Relaxed point defects in Li10Zn8N9 (P31m)

Each is one defect in a periodic cell, named by the atoms that it adds and removes. Nearby atoms may have rearranged, and its site needn't be the most stable one. Unless it was free, the lattice is the bulk crystal's, which may come from another functional.

One N vacancy (Li30N26Zn24), relaxed in r2SCAN:
80
Lattice="8.9046 5.1411 0 -8.9046 5.1411 0 2.9682 5.1411 8.401" pbc="T T T"
Li -3.001 5.141 0.048
Li 8.879 5.141 0.032
Zn -0.162 3.141 0.08
Li 3.323 5.141 0.124
Zn -0.162 7.141 0.08
Li 6.975 5.141 1.343
Li 1.039 1.602 1.394
Li 3.954 3.404 1.382
Li -2.102 3.487 1.375
Li -4.897 5.141 1.366
Li -2.102 6.795 1.375
Li 3.954 6.878 1.382
Li 1.039 8.68 1.394
Li 1.01 5.141 1.467
N 0.008 3.446 2.057
N 2.951 5.141 2.085
N -5.932 6.847 2.122
N 0.008 6.836 2.057
N 5.931 6.867 2.106
N -2.974 8.556 2.106
N 2.972 8.576 2.122
N 0.026 10.282 2.147
N -2.988 5.141 2.154
Zn 1.998 3.435 2.762
Zn -1.028 5.141 2.764
Zn 4.938 5.141 2.772
Zn -3.967 6.828 2.822
Zn 1.998 6.847 2.762
Zn 7.915 6.827 2.775
Zn -0.99 8.596 2.775
Zn 4.937 8.595 2.822
Zn 1.997 10.282 2.836
Li 0.004 3.431 4.148
Li 0.004 6.851 4.148
Li -2.876 5.141 4.228
Li 2.955 5.141 4.189
Li 5.946 6.846 4.194
Li -5.985 6.94 4.192
Li 2.92 8.483 4.192
Li -2.958 8.577 4.194
Li -0.007 10.282 4.238
N 1.975 3.443 4.879
N -0.986 5.141 4.873
N 4.936 5.141 4.895
N -3.963 6.839 4.948
N 1.975 6.839 4.879
N 7.927 6.852 4.891
N -0.978 8.571 4.891
N 4.942 8.584 4.948
N 1.995 10.282 4.967
Zn 3.945 10.282 5.314
Zn 0.942 5.141 5.575
Zn 3.957 6.84 5.613
Zn -1.909 6.892 5.628
Zn 0.984 8.501 5.626
Zn 6.996 8.532 5.628
Zn -4.948 8.583 5.613
Zn -2.013 10.282 5.64
Zn 0.984 12.063 5.626
Li 1.988 6.716 6.973
Li 5.052 8.493 6.987
Li 1.749 10.282 7.025
Li 7.878 10.282 6.988
Li 5.052 12.071 6.987
Li 1.988 13.848 6.973
Li -0.949 8.654 7.071
Li -4.022 10.282 7.075
Li -0.949 11.911 7.071
N 3.98 6.911 7.693
N 6.931 8.55 7.694
N 1.012 8.552 7.696
N -2.01 10.282 7.702
N 9.861 10.282 7.675
N 1.012 12.012 7.696
N 6.931 12.014 7.694
N 3.98 13.653 7.693
Zn -2.939 8.585 8.393
Zn 8.901 8.594 8.369
Zn -2.939 11.979 8.393
Zn 8.901 11.97 8.369
